Relaxed crystal structures

GeP (Fm-3m), relaxed in r2SCAN:
{"group": "Fm-3m", "cell": {"a": 5.148}, "sites": [["Ge", "4a", 0, 0, 0], ["P", "4b", 0.5, 0.5, 0.5]]}

GaGe (F-43m), relaxed in r2SCAN:
{"group": "F-43m", "cell": {"a": 5.709}, "sites": [["Ga", "4a", 0, 0, 0], ["Ge", "4c", 0.25, 0.25, 0.25]]}

OsGe (Pnma), relaxed in r2SCAN:
{"group": "Pnma", "cell": {"a": 6.076, "b": 3.05, "c": 6.412}, "sites": [["Os", "4c", 0.0152, 0.25, 0.1915], ["Ge", "4c", 0.1855, 0.25, 0.5554]]}

CuGe (P63/mmc), relaxed in r2SCAN:
{"group": "P6_3/mmc", "cell": {"a": 3.798, "c": 4.882}, "sites": [["Cu", "2a", 0, 0, 0], ["Ge", "2c", "1/3", "2/3", 0.25]]}
